Relaxed surfaces of Pd6Al (R-3m)

Miller indices refer to the conventional cell with roughly a = 4.4 Å, c = 18.9 Å. A slab's termination, or an adsorbate's site, needn't be the most stable one. Unless it was free, the lattice is the bulk crystal's, which may come from another functional.

A (0001) slab (2 Al and 12 Pd atoms), relaxed in RPBE:
14
Lattice="4.4573 0 0 -2.2286 3.8601 0 0 0 25.8889" pbc="T T F"
Pd 0 0 7.499
Pd 0 2.573 7.813
Pd 2.229 1.287 8.878
Al 0 0 9.951
Pd 0 2.573 10.507
Pd 2.229 1.287 11.6
Pd 0 0 12.482
Pd 0 2.573 13.407
Pd 2.229 1.287 14.289
Pd 0 0 15.382
Al 0 2.573 15.938
Pd 2.229 1.287 17.011
Pd 0 0 18.076
Pd 0 2.573 18.39

A (0001) slab with H added as an adsorbate (6 Al, 1 H and 36 Pd atoms), relaxed in RPBE with the first 21 atoms held:
43
Lattice="0 7.7202 0 -6.6859 3.8601 0 0 0 25.8889" pbc="T T F"
Pd 0 0 6.249
Pd -2.229 3.86 6.249
Pd -4.457 7.72 6.249
Pd -4.457 2.573 6.563
Pd 0 2.573 6.563
Pd -2.229 6.434 6.563
Pd -2.229 1.287 7.628
Pd -4.457 5.147 7.628
Pd 0 5.147 7.628
Al 0 0 8.701
Al -2.229 3.86 8.701
Al -4.457 7.72 8.701
Pd -4.457 2.573 9.257
Pd 0 2.573 9.257
Pd -2.229 6.434 9.257
Pd -2.229 1.287 10.35
Pd -4.457 5.147 10.35
Pd 0 5.147 10.35
Pd 0 0 11.232
Pd -2.229 3.86 11.232
Pd -4.457 7.72 11.232
Pd -0.008 2.573 12.122
Pd -4.458 2.575 12.182
Pd -2.232 6.436 12.175
Pd -2.22 1.293 13.037
Pd -0.005 5.13 13.033
Pd -4.482 5.159 13.036
Pd -2.251 3.869 14.118
Pd -4.439 7.735 14.133
Pd 0 7.693 14.144
Al -6.681 6.444 14.652
Al -2.239 6.418 14.716
Al -4.454 10.291 14.724
Pd -2.205 1.278 15.761
Pd -4.483 5.146 15.761
Pd -6.682 8.989 15.756
Pd -2.261 3.866 16.814
Pd -4.456 7.719 16.827
Pd 0 7.67 16.887
Pd -0.011 2.591 17.128
Pd -2.255 6.411 17.177
Pd -4.452 10.272 17.187
H -1.223 1.202 17.347

A (0001) slab with H added as an adsorbate (6 Al, 1 H and 36 Pd atoms), relaxed in RPBE with the first 21 atoms held:
43
Lattice="0 7.7202 0 -6.6859 3.8601 0 0 0 25.8889" pbc="T T F"
Pd 0 0 6.249
Pd -2.229 3.86 6.249
Pd -4.457 7.72 6.249
Pd -4.457 2.573 6.563
Pd 0 2.573 6.563
Pd -2.229 6.434 6.563
Pd -2.229 1.287 7.628
Pd -4.457 5.147 7.628
Pd 0 5.147 7.628
Al 0 0 8.701
Al -2.229 3.86 8.701
Al -4.457 7.72 8.701
Pd -4.457 2.573 9.257
Pd 0 2.573 9.257
Pd -2.229 6.434 9.257
Pd -2.229 1.287 10.35
Pd -4.457 5.147 10.35
Pd 0 5.147 10.35
Pd 0 0 11.232
Pd -2.229 3.86 11.232
Pd -4.457 7.72 11.232
Pd -4.454 2.58 12.153
Pd -6.679 6.433 12.153
Pd -2.227 6.435 12.171
Pd -2.223 1.294 13.033
Pd -4.453 5.149 13.039
Pd -6.677 9.009 13.033
Pd -2.23 3.868 14.125
Pd -4.451 7.715 14.125
Pd -0.006 7.717 14.141
Al -0.011 2.587 14.687
Al -2.229 6.433 14.711
Al -4.451 10.277 14.687
Pd -4.473 5.138 15.763
Pd -0.001 5.145 15.755
Pd -2.231 9.007 15.755
Pd -2.212 3.863 16.824
Pd -4.446 7.733 16.824
Pd -0.028 7.704 16.884
Pd -4.443 2.576 17.149
Pd -6.677 6.445 17.149
Pd -2.247 6.423 17.174
H -5.234 4.699 17.34

A (0001) slab with H added as an adsorbate (6 Al, 1 H and 36 Pd atoms), relaxed in RPBE with the first 21 atoms held:
43
Lattice="0 7.7202 0 -6.6859 3.8601 0 0 0 25.8889" pbc="T T F"
Pd 0 0 6.249
Pd -2.229 3.86 6.249
Pd -4.457 7.72 6.249
Pd -4.457 2.573 6.563
Pd 0 2.573 6.563
Pd -2.229 6.434 6.563
Pd -2.229 1.287 7.628
Pd -4.457 5.147 7.628
Pd 0 5.147 7.628
Al 0 0 8.701
Al -2.229 3.86 8.701
Al -4.457 7.72 8.701
Pd -4.457 2.573 9.257
Pd 0 2.573 9.257
Pd -2.229 6.434 9.257
Pd -2.229 1.287 10.35
Pd -4.457 5.147 10.35
Pd 0 5.147 10.35
Pd 0 0 11.232
Pd -2.229 3.86 11.232
Pd -4.457 7.72 11.232
Pd -4.457 2.579 12.155
Pd -6.681 6.431 12.155
Pd -2.233 6.431 12.155
Pd -2.229 1.287 13.034
Pd -4.457 5.147 13.046
Pd 0 5.147 13.034
Pd 0 0 14.135
Pd -2.229 3.86 14.135
Pd -4.457 7.72 14.135
Al -0.018 2.584 14.687
Al -2.211 6.444 14.687
Al -4.457 10.273 14.687
Pd -2.229 1.287 15.757
Pd -4.457 5.147 15.769
Pd 0 5.147 15.757
Pd -2.221 3.856 16.858
Pd -4.457 7.729 16.858
Pd -0.008 7.716 16.858
Pd -4.457 2.58 17.148
Pd -6.68 6.43 17.148
Pd -2.235 6.43 17.148
H -4.457 5.147 17.408

A (0001) slab with S added as an adsorbate (6 Al, 36 Pd and 1 S atoms), relaxed in RPBE with the first 21 atoms held:
43
Lattice="0 7.7202 0 -6.6859 3.8601 0 0 0 25.8889" pbc="T T F"
Pd 0 0 6.249
Pd -2.229 3.86 6.249
Pd -4.457 7.72 6.249
Pd -4.457 2.573 6.563
Pd 0 2.573 6.563
Pd -2.229 6.434 6.563
Pd -2.229 1.287 7.628
Pd -4.457 5.147 7.628
Pd 0 5.147 7.628
Al 0 0 8.701
Al -2.229 3.86 8.701
Al -4.457 7.72 8.701
Pd -4.457 2.573 9.257
Pd 0 2.573 9.257
Pd -2.229 6.434 9.257
Pd -2.229 1.287 10.35
Pd -4.457 5.147 10.35
Pd 0 5.147 10.35
Pd 0 0 11.232
Pd -2.229 3.86 11.232
Pd -4.457 7.72 11.232
Pd -6.679 6.432 12.131
Pd -2.227 6.44 12.131
Pd -4.461 10.291 12.262
Pd -2.195 1.282 13.035
Pd -0.044 5.122 13.024
Pd -4.445 5.178 13.035
Pd -4.472 7.77 14.089
Pd -6.65 11.543 14.089
Pd -2.273 3.834 14.186
Al -6.67 6.388 14.674
Al -2.26 6.471 14.674
Al -4.488 10.276 14.853
Pd -4.47 5.142 15.747
Pd -0.078 5.102 15.717
Pd -2.239 8.999 15.747
Pd -0.02 0.053 16.765
Pd -4.421 7.676 16.765
Pd -2.476 3.718 16.974
Pd -0.01 2.597 17.209
Pd -2.213 6.413 17.209
Pd -4.67 10.171 17.355
S -0.691 4.748 18.001

A (11-20) slab (4 Al and 24 Pd atoms), relaxed in RPBE with the first 14 atoms held:
28
Lattice="6.8529 0 0 -2.8991 7.1552 0 0 0 20.9659" pbc="T T F"
Pd 4.661 0.5 9.369
Pd 0.302 1.511 9.369
Pd 2.967 2.59 9.369
Al -1.45 3.578 9.369
Pd 0.987 4.565 9.369
Pd 3.652 5.644 9.369
Pd -0.707 6.655 9.369
Al 0 0 11.597
Pd 2.436 0.987 11.597
Pd 5.101 2.067 11.597
Pd 0.742 3.077 11.597
Pd 3.211 4.078 11.597
Pd -1.147 5.088 11.597
Pd 1.517 6.168 11.597
Pd 2.392 0.967 7.106
Pd 0.721 3.112 7.105
Pd 3.233 4.044 7.105
Pd 1.561 6.188 7.106
Pd 5.104 2.019 7.217
Pd -1.15 5.136 7.217
Al 0 0 7.371
Al -1.45 3.578 13.595
Pd 0.299 1.559 13.749
Pd 3.654 5.597 13.749
Pd 4.683 0.466 13.861
Pd 3.011 2.611 13.86
Pd 0.943 4.544 13.86
Pd -0.729 6.689 13.861

A (11-20) slab (4 Al and 24 Pd atoms), relaxed in RPBE with the first 14 atoms held:
28
Lattice="6.8529 0 0 -2.8991 7.1552 0 0 0 20.9659" pbc="T T F"
Pd 2.392 0.967 5.856
Pd 0.721 3.112 5.855
Pd 3.233 4.044 5.855
Pd 1.561 6.188 5.856
Pd 5.104 2.019 5.967
Pd -1.15 5.136 5.967
Al 0 0 6.121
Pd 4.661 0.5 8.119
Pd 0.302 1.511 8.119
Pd 2.967 2.59 8.119
Al -1.45 3.578 8.119
Pd 0.987 4.565 8.119
Pd 3.652 5.644 8.119
Pd -0.707 6.655 8.119
Pd 5.1 1.956 10.319
Pd 0.703 3.129 10.339
Pd 3.251 4.026 10.339
Pd -1.146 5.199 10.319
Al 0 0 10.41
Pd 2.411 1.002 10.353
Pd 1.543 6.153 10.353
Al -1.45 3.578 12.257
Pd 0.292 1.607 12.509
Pd 3.662 5.549 12.509
Pd 4.697 0.438 12.632
Pd 3.012 2.59 12.618
Pd 0.942 4.566 12.618
Pd -0.743 6.717 12.632

A (11-20) slab with H added as an adsorbate (4 Al, 1 H and 24 Pd atoms), relaxed in RPBE with the first 14 atoms held:
29
Lattice="6.8529 0 0 -2.8991 7.1552 0 0 0 20.9659" pbc="T T F"
Pd 2.392 0.967 5.856
Pd 0.721 3.112 5.855
Pd 3.233 4.044 5.855
Pd 1.561 6.188 5.856
Pd 5.104 2.019 5.967
Pd -1.15 5.136 5.967
Al 0 0 6.121
Pd 4.661 0.5 8.119
Pd 0.302 1.511 8.119
Pd 2.967 2.59 8.119
Al -1.45 3.578 8.119
Pd 0.987 4.565 8.119
Pd 3.652 5.644 8.119
Pd -0.707 6.655 8.119
Pd 2.151 1.033 10.343
Pd 0.461 3.185 10.334
Pd -1.389 5.272 10.3
Pd 1.29 6.182 10.344
Pd 4.844 1.989 10.356
Pd 3.014 4.08 10.363
Al 6.582 0.021 10.457
Al -1.39 3.614 12.245
Pd 4.786 0.349 12.625
Pd 0.305 1.673 12.589
Pd 3.086 2.503 12.62
Pd 3.721 5.461 12.586
Pd -0.708 6.693 12.603
Pd 1.001 4.557 12.671
H 1.488 2.954 13.323

A (11-20) slab with H added as an adsorbate (4 Al, 1 H and 24 Pd atoms), relaxed in RPBE with the first 14 atoms held:
29
Lattice="6.8529 0 0 -2.8991 7.1552 0 0 0 20.9659" pbc="T T F"
Pd 2.392 0.967 5.856
Pd 0.721 3.112 5.855
Pd 3.233 4.044 5.855
Pd 1.561 6.188 5.856
Pd 5.104 2.019 5.967
Pd -1.15 5.136 5.967
Al 0 0 6.121
Pd 4.661 0.5 8.119
Pd 0.302 1.511 8.119
Pd 2.967 2.59 8.119
Al -1.45 3.578 8.119
Pd 0.987 4.565 8.119
Pd 3.652 5.644 8.119
Pd -0.707 6.655 8.119
Pd 2.083 1.102 10.337
Pd 4.751 2.037 10.316
Pd 2.907 4.105 10.326
Pd 1.189 6.23 10.335
Pd 0.333 3.232 10.361
Pd -1.496 5.351 10.375
Al 6.502 0.127 10.456
Al 4.7 3.761 12.259
Pd 2.991 5.69 12.509
Pd 4.029 0.601 12.583
Pd 2.313 2.725 12.646
Pd -1.478 6.98 12.642
Pd -0.435 1.926 12.672
Pd 0.23 4.795 12.663
H 0.722 3.205 13.371

A (11-20) slab (4 Al and 24 Pd atoms), relaxed in RPBE with the first 14 atoms held:
28
Lattice="6.8529 0 0 -2.8991 7.1552 0 0 0 20.9659" pbc="T T F"
Pd 2.392 0.967 5.856
Pd 0.721 3.112 5.855
Pd 3.233 4.044 5.855
Pd 1.561 6.188 5.856
Pd 5.104 2.019 5.967
Pd -1.15 5.136 5.967
Al 0 0 6.121
Pd 4.661 0.5 8.119
Pd 0.302 1.511 8.119
Pd 2.967 2.59 8.119
Al -1.45 3.578 8.119
Pd 0.987 4.565 8.119
Pd 3.652 5.644 8.119
Pd -0.707 6.655 8.119
Pd 2.092 1.104 10.341
Pd 4.763 2.054 10.294
Pd 2.907 4.114 10.32
Pd 1.188 6.238 10.338
Pd 0.345 3.221 10.359
Pd -1.491 5.324 10.365
Al 6.508 0.121 10.465
Al 4.666 3.731 12.27
Pd 2.951 5.692 12.52
Pd 3.988 0.632 12.578
Pd -0.436 1.877 12.602
Pd 2.255 2.774 12.617
Pd 0.199 4.789 12.619
Pd -1.503 6.973 12.634

A (11-20) slab with S added as an adsorbate (4 Al, 24 Pd and 1 S atoms), relaxed in RPBE with the first 14 atoms held:
29
Lattice="6.8529 0 0 -2.8991 7.1552 0 0 0 20.9659" pbc="T T F"
Pd 2.392 0.967 5.856
Pd 0.721 3.112 5.855
Pd 3.233 4.044 5.855
Pd 1.561 6.188 5.856
Pd 5.104 2.019 5.967
Pd -1.15 5.136 5.967
Al 0 0 6.121
Pd 4.661 0.5 8.119
Pd 0.302 1.511 8.119
Pd 2.967 2.59 8.119
Al -1.45 3.578 8.119
Pd 0.987 4.565 8.119
Pd 3.652 5.644 8.119
Pd -0.707 6.655 8.119
Pd 1.112 2.996 10.343
Pd 3.661 3.931 10.288
Pd -0.735 5.054 10.262
Al -2.467 7.085 10.307
Pd 2.823 0.885 10.374
Pd 1.936 6.089 10.436
Pd 5.504 1.784 10.47
Al -0.738 3.488 12.272
Pd 4.141 5.558 12.379
Pd 0.958 1.414 12.606
Pd 1.594 4.373 12.641
Pd -0.207 6.326 12.622
Pd 3.723 2.715 12.674
Pd 5.185 0.358 12.878
S 3.106 0.939 13.942

A (11-20) slab with S added as an adsorbate (4 Al, 24 Pd and 1 S atoms), relaxed in RPBE with the first 14 atoms held:
29
Lattice="6.8529 0 0 -2.8991 7.1552 0 0 0 20.9659" pbc="T T F"
Pd 2.392 0.967 5.856
Pd 0.721 3.112 5.855
Pd 3.233 4.044 5.855
Pd 1.561 6.188 5.856
Pd 5.104 2.019 5.967
Pd -1.15 5.136 5.967
Al 0 0 6.121
Pd 4.661 0.5 8.119
Pd 0.302 1.511 8.119
Pd 2.967 2.59 8.119
Al -1.45 3.578 8.119
Pd 0.987 4.565 8.119
Pd 3.652 5.644 8.119
Pd -0.707 6.655 8.119
Al 6.496 0.087 10.311
Pd 2.881 4.104 10.315
Pd -1.513 5.325 10.343
Pd 2.069 1.074 10.38
Pd 4.742 2.01 10.355
Pd 0.324 3.222 10.399
Pd 1.166 6.242 10.356
Al 4.52 3.8 12.259
Pd 2.134 2.754 12.596
Pd 0 4.891 12.628
Pd 2.708 5.513 12.631
Pd 3.865 0.628 12.709
Pd -1.829 7.025 12.672
Pd -0.558 2.151 12.779
S 5.862 0.224 13.929

A (10-17) slab (4 Al and 24 Pd atoms), relaxed in RPBE with the first 14 atoms held:
28
Lattice="4.4573 0 0 -2.2286 11.0211 0 0 0 21.106" pbc="T T F"
Pd 0 1.599 9.365
Pd 0 4.729 9.392
Al 2.229 6.269 9.441
Pd 2.229 9.434 9.417
Pd 2.229 3.103 9.464
Pd 0 7.809 9.49
Pd 0 10.938 9.517
Pd 2.229 1.568 11.642
Pd 2.229 4.754 11.589
Pd 2.229 7.884 11.616
Pd 0 3.072 11.741
Pd 0 6.258 11.689
Al 0 9.424 11.665
Pd 2.229 10.963 11.714
Pd 0 6.214 7.12
Pd 2.229 1.708 7.174
Pd 0 9.372 7.248
Pd 2.229 10.994 7.196
Pd 2.229 4.63 7.253
Al 0 3.146 7.406
Pd 2.229 7.68 7.368
Al 0 1.525 13.7
Pd 0 8.013 13.738
Pd 2.229 0.041 13.853
Pd 2.229 2.963 13.932
Pd 0 4.699 13.91
Pd 2.229 6.32 13.858
Pd 2.229 9.478 13.986

A (10-17) slab (4 Al and 24 Pd atoms), relaxed in RPBE with the first 14 atoms held:
28
Lattice="4.4573 0 0 -2.2286 11.0211 0 0 0 21.106" pbc="T T F"
Pd 2.229 1.708 5.924
Pd 0 6.214 5.87
Pd 2.229 10.994 5.946
Pd 2.229 4.63 6.003
Pd 0 9.372 5.998
Pd 2.229 7.68 6.118
Al 0 3.146 6.156
Pd 0 1.599 8.115
Pd 0 4.729 8.142
Pd 2.229 3.103 8.214
Al 2.229 6.269 8.191
Pd 0 7.809 8.24
Pd 2.229 9.434 8.167
Pd 0 10.938 8.267
Pd 2.229 4.782 10.303
Al 0 9.439 10.349
Pd 2.229 1.563 10.357
Pd 2.229 7.921 10.384
Pd 0 3.165 10.461
Pd 0 6.256 10.491
Pd 2.229 10.884 10.473
Al 0 1.55 12.379
Pd 0 8.062 12.471
Pd 2.229 0.053 12.575
Pd 2.229 2.974 12.641
Pd 2.229 6.335 12.604
Pd 0 4.693 12.699
Pd 2.229 9.499 12.791

A (10-17) slab with H added as an adsorbate (8 Al, 1 H and 48 Pd atoms), relaxed in RPBE with the first 28 atoms held:
57
Lattice="8.9146 0 0 -2.2286 11.0211 0 0 0 21.106" pbc="T T F"
Pd 2.229 1.708 5.924
Pd 6.686 1.708 5.924
Pd 0 6.214 5.87
Pd 4.457 6.214 5.87
Pd 2.229 10.994 5.946
Pd 6.686 10.994 5.946
Pd 2.229 4.63 6.003
Pd 6.686 4.63 6.003
Pd 0 9.372 5.998
Pd 4.457 9.372 5.998
Pd 2.229 7.68 6.118
Pd 6.686 7.68 6.118
Al 0 3.146 6.156
Al 4.457 3.146 6.156
Pd 0 1.599 8.115
Pd 4.457 1.599 8.115
Pd 0 4.729 8.142
Pd 4.457 4.729 8.142
Pd 2.229 3.103 8.214
Pd 6.686 3.103 8.214
Al 2.229 6.269 8.191
Al 6.686 6.269 8.191
Pd 0 7.809 8.24
Pd 4.457 7.809 8.24
Pd 2.229 9.434 8.167
Pd 6.686 9.434 8.167
Pd 0 10.938 8.267
Pd 4.457 10.938 8.267
Pd 6.452 4.811 10.251
Pd 2.013 7.895 10.307
Pd 6.372 1.498 10.404
Pd 1.977 1.619 10.374
Pd 4.225 3.19 10.377
Pd 1.866 4.728 10.396
Al -0.291 9.316 10.395
Al 4.154 9.566 10.368
Pd 6.483 10.914 10.403
Pd -0.343 3.092 10.523
Pd 4.127 6.179 10.497
Pd -0.308 6.359 10.486
Pd 6.29 7.963 10.473
Pd 1.853 10.864 10.514
Al 8.258 1.387 12.417
Al 3.884 1.72 12.358
Pd 4.061 8.119 12.418
Pd -0.392 11.01 12.547
Pd 6.231 3.072 12.642
Pd 6.04 6.122 12.617
Pd 1.77 6.483 12.609
Pd -0.702 8.042 12.588
Pd 5.935 0.118 12.704
Pd 1.504 2.812 12.737
Pd 3.733 4.494 12.684
Pd -0.401 4.809 12.7
Pd 1.674 9.278 12.735
Pd 6.106 9.788 12.814
H 6.851 4.714 13.35

A (10-17) slab with H added as an adsorbate (8 Al, 1 H and 48 Pd atoms), relaxed in RPBE with the first 28 atoms held:
57
Lattice="8.9146 0 0 -2.2286 11.0211 0 0 0 21.106" pbc="T T F"
Pd 2.229 1.708 5.924
Pd 6.686 1.708 5.924
Pd 0 6.214 5.87
Pd 4.457 6.214 5.87
Pd 2.229 10.994 5.946
Pd 6.686 10.994 5.946
Pd 2.229 4.63 6.003
Pd 6.686 4.63 6.003
Pd 0 9.372 5.998
Pd 4.457 9.372 5.998
Pd 2.229 7.68 6.118
Pd 6.686 7.68 6.118
Al 0 3.146 6.156
Al 4.457 3.146 6.156
Pd 0 1.599 8.115
Pd 4.457 1.599 8.115
Pd 0 4.729 8.142
Pd 4.457 4.729 8.142
Pd 2.229 3.103 8.214
Pd 6.686 3.103 8.214
Al 2.229 6.269 8.191
Al 6.686 6.269 8.191
Pd 0 7.809 8.24
Pd 4.457 7.809 8.24
Pd 2.229 9.434 8.167
Pd 6.686 9.434 8.167
Pd 0 10.938 8.267
Pd 4.457 10.938 8.267
Pd 1.944 4.798 10.264
Pd 6.419 7.896 10.329
Pd 1.862 1.468 10.412
Pd 6.396 1.616 10.372
Pd -0.273 3.182 10.373
Pd 6.281 4.722 10.383
Al 4.1 9.319 10.375
Al -0.343 9.547 10.353
Pd 1.974 10.919 10.398
Pd 4.067 3.077 10.501
Pd -0.38 6.179 10.493
Pd 4.097 6.352 10.465
Pd 1.778 7.955 10.476
Pd 6.253 10.83 10.553
Al 3.736 1.396 12.417
Al 8.255 1.737 12.365
Pd -0.462 8.089 12.439
Pd 3.994 11.013 12.533
Pd 1.682 3.05 12.611
Pd 3.904 4.796 12.639
Pd 1.528 6.117 12.603
Pd 6.117 6.43 12.606
Pd 3.68 8.038 12.566
Pd 5.875 2.851 12.72
Pd -0.766 4.5 12.68
Pd 1.394 0.134 12.76
Pd 6.038 9.253 12.826
Pd 1.58 9.804 12.812
H -1.186 9.445 13.433

A (10-17) slab with H added as an adsorbate (8 Al, 1 H and 48 Pd atoms), relaxed in RPBE with the first 28 atoms held:
57
Lattice="8.9146 0 0 -2.2286 11.0211 0 0 0 21.106" pbc="T T F"
Pd 2.229 1.708 5.924
Pd 6.686 1.708 5.924
Pd 0 6.214 5.87
Pd 4.457 6.214 5.87
Pd 2.229 10.994 5.946
Pd 6.686 10.994 5.946
Pd 2.229 4.63 6.003
Pd 6.686 4.63 6.003
Pd 0 9.372 5.998
Pd 4.457 9.372 5.998
Pd 2.229 7.68 6.118
Pd 6.686 7.68 6.118
Al 0 3.146 6.156
Al 4.457 3.146 6.156
Pd 0 1.599 8.115
Pd 4.457 1.599 8.115
Pd 0 4.729 8.142
Pd 4.457 4.729 8.142
Pd 2.229 3.103 8.214
Pd 6.686 3.103 8.214
Al 2.229 6.269 8.191
Al 6.686 6.269 8.191
Pd 0 7.809 8.24
Pd 4.457 7.809 8.24
Pd 2.229 9.434 8.167
Pd 6.686 9.434 8.167
Pd 0 10.938 8.267
Pd 4.457 10.938 8.267
Pd 6.419 4.812 10.255
Pd 1.98 7.894 10.311
Pd 6.34 1.474 10.402
Pd 1.943 1.635 10.393
Pd 4.205 3.187 10.373
Pd 1.838 4.73 10.379
Al -0.334 9.296 10.4
Al 4.128 9.584 10.38
Pd 6.478 10.917 10.395
Pd -0.376 3.1 10.51
Pd 4.093 6.18 10.489
Pd -0.343 6.367 10.48
Pd 6.253 7.954 10.47
Pd 1.792 10.845 10.531
Al 8.187 1.4 12.404
Al 3.792 1.748 12.367
Pd 3.998 8.108 12.41
Pd 1.78 0.012 12.595
Pd 6.149 3.068 12.604
Pd 5.981 6.122 12.599
Pd 1.692 6.438 12.594
Pd -0.798 8.043 12.629
Pd 5.84 0.138 12.714
Pd 1.397 2.859 12.731
Pd 3.687 4.49 12.678
Pd -0.547 4.83 12.653
Pd 1.63 9.246 12.79
Pd 6.01 9.826 12.801
H -0.01 9.433 13.496

A (10-17) slab with S added as an adsorbate (8 Al, 48 Pd and 1 S atoms), relaxed in RPBE with the first 28 atoms held:
57
Lattice="8.9146 0 0 -2.2286 11.0211 0 0 0 21.106" pbc="T T F"
Pd 2.229 1.708 5.924
Pd 6.686 1.708 5.924
Pd 0 6.214 5.87
Pd 4.457 6.214 5.87
Pd 2.229 10.994 5.946
Pd 6.686 10.994 5.946
Pd 2.229 4.63 6.003
Pd 6.686 4.63 6.003
Pd 0 9.372 5.998
Pd 4.457 9.372 5.998
Pd 2.229 7.68 6.118
Pd 6.686 7.68 6.118
Al 0 3.146 6.156
Al 4.457 3.146 6.156
Pd 0 1.599 8.115
Pd 4.457 1.599 8.115
Pd 0 4.729 8.142
Pd 4.457 4.729 8.142
Pd 2.229 3.103 8.214
Pd 6.686 3.103 8.214
Al 2.229 6.269 8.191
Al 6.686 6.269 8.191
Pd 0 7.809 8.24
Pd 4.457 7.809 8.24
Pd 2.229 9.434 8.167
Pd 6.686 9.434 8.167
Pd 0 10.938 8.267
Pd 4.457 10.938 8.267
Pd 1.875 4.787 10.332
Pd 6.458 4.782 10.252
Pd 2.024 7.88 10.305
Pd 6.347 1.515 10.398
Pd 1.974 1.618 10.38
Pd 4.186 3.226 10.424
Al -0.305 9.302 10.367
Al 4.149 9.562 10.384
Pd 6.461 10.932 10.386
Pd -0.323 3.095 10.514
Pd 4.157 6.173 10.522
Pd -0.33 6.368 10.52
Pd 6.282 7.962 10.472
Pd 1.842 10.849 10.494
Al 3.852 1.671 12.339
Al 8.162 1.4 12.389
Pd 4.024 8.095 12.433
Pd -0.456 10.961 12.496
Pd 6.115 3.099 12.611
Pd 6.054 6.101 12.591
Pd -0.76 8.086 12.6
Pd 5.888 0.137 12.714
Pd 1.651 6.603 12.674
Pd 1.649 9.323 12.726
Pd 1.466 2.685 12.83
Pd 3.636 4.536 12.808
Pd -0.497 4.738 12.766
Pd 6.038 9.802 12.786
S 1.552 4.716 13.913

A (10-17) slab with S added as an adsorbate (8 Al, 48 Pd and 1 S atoms), relaxed in RPBE with the first 28 atoms held:
57
Lattice="8.9146 0 0 -2.2286 11.0211 0 0 0 21.106" pbc="T T F"
Pd 2.229 1.708 5.924
Pd 6.686 1.708 5.924
Pd 0 6.214 5.87
Pd 4.457 6.214 5.87
Pd 2.229 10.994 5.946
Pd 6.686 10.994 5.946
Pd 2.229 4.63 6.003
Pd 6.686 4.63 6.003
Pd 0 9.372 5.998
Pd 4.457 9.372 5.998
Pd 2.229 7.68 6.118
Pd 6.686 7.68 6.118
Al 0 3.146 6.156
Al 4.457 3.146 6.156
Pd 0 1.599 8.115
Pd 4.457 1.599 8.115
Pd 0 4.729 8.142
Pd 4.457 4.729 8.142
Pd 2.229 3.103 8.214
Pd 6.686 3.103 8.214
Al 2.229 6.269 8.191
Al 6.686 6.269 8.191
Pd 0 7.809 8.24
Pd 4.457 7.809 8.24
Pd 2.229 9.434 8.167
Pd 6.686 9.434 8.167
Pd 0 10.938 8.267
Pd 4.457 10.938 8.267
Pd 6.899 4.767 10.243
Pd 2.405 4.814 10.308
Pd 2.434 7.897 10.33
Al 0.219 9.382 10.327
Al 4.667 9.467 10.343
Pd 2.452 1.583 10.362
Pd 6.885 1.571 10.373
Pd 6.848 7.934 10.437
Pd -1.988 10.888 10.422
Pd 0.214 3.16 10.544
Pd 4.659 3.209 10.457
Pd 4.668 6.237 10.548
Pd 0.175 6.28 10.526
Pd 2.434 10.873 10.482
Al 0.042 1.422 12.388
Al 4.636 1.618 12.351
Pd 0.023 8.083 12.512
Pd 4.744 8.127 12.472
Pd 0.258 10.977 12.497
Pd 6.708 0.091 12.62
Pd 6.883 3.082 12.622
Pd 6.812 6.128 12.576
Pd 2.423 6.618 12.695
Pd 2.285 2.717 12.8
Pd 4.455 4.59 12.834
Pd 0.281 4.753 12.831
Pd 2.39 9.382 12.756
Pd 6.82 9.735 12.844
S 2.363 4.723 13.918

A (10-17) slab (8 Al and 48 Pd atoms), relaxed in RPBE with the first 28 atoms held:
56
Lattice="8.9146 0 0 -2.2286 11.0211 0 0 0 21.106" pbc="T T F"
Pd 2.229 1.708 5.924
Pd 6.686 1.708 5.924
Pd 0 6.214 5.87
Pd 4.457 6.214 5.87
Pd 2.229 10.994 5.946
Pd 6.686 10.994 5.946
Pd 2.229 4.63 6.003
Pd 6.686 4.63 6.003
Pd 0 9.372 5.998
Pd 4.457 9.372 5.998
Pd 2.229 7.68 6.118
Pd 6.686 7.68 6.118
Al 0 3.146 6.156
Al 4.457 3.146 6.156
Pd 0 1.599 8.115
Pd 4.457 1.599 8.115
Pd 0 4.729 8.142
Pd 4.457 4.729 8.142
Pd 2.229 3.103 8.214
Pd 6.686 3.103 8.214
Al 2.229 6.269 8.191
Al 6.686 6.269 8.191
Pd 0 7.809 8.24
Pd 4.457 7.809 8.24
Pd 2.229 9.434 8.167
Pd 6.686 9.434 8.167
Pd 0 10.938 8.267
Pd 4.457 10.938 8.267
Pd 6.43 4.805 10.261
Pd 1.996 7.887 10.307
Pd 6.354 1.481 10.402
Pd 1.962 1.623 10.377
Pd 4.214 3.187 10.376
Pd 1.856 4.723 10.385
Al -0.314 9.307 10.399
Al 4.136 9.564 10.384
Pd 6.471 10.918 10.397
Pd -0.359 3.092 10.506
Pd 4.111 6.176 10.489
Pd -0.325 6.348 10.473
Pd 6.269 7.954 10.472
Pd 1.824 10.856 10.519
Al 8.221 1.4 12.411
Al 3.834 1.73 12.363
Pd 4.016 8.081 12.43
Pd -0.432 11.014 12.544
Pd 6.17 3.062 12.608
Pd 6.017 6.12 12.61
Pd 1.698 6.446 12.607
Pd -0.754 8.019 12.591
Pd 5.884 0.11 12.706
Pd 1.451 2.854 12.722
Pd 3.72 4.507 12.68
Pd -0.521 4.804 12.65
Pd 1.628 9.255 12.727
Pd 6.059 9.78 12.791

A (0001) slab (2 Al and 12 Pd atoms), relaxed in r2SCAN:
14
Lattice="4.3793 0 0 -2.1897 3.7926 0 0 0 25.6944" pbc="T T F"
Pd 0 0 7.506
Pd 0 2.528 7.796
Pd 2.19 1.264 8.85
Al 0 0 9.916
Pd 0 2.528 10.447
Pd 2.19 1.264 11.527
Pd 0 0 12.404
Pd 0 2.528 13.29
Pd 2.19 1.264 14.168
Pd 0 0 15.247
Al 0 2.528 15.778
Pd 2.19 1.264 16.844
Pd 0 0 17.899
Pd 0 2.528 18.189
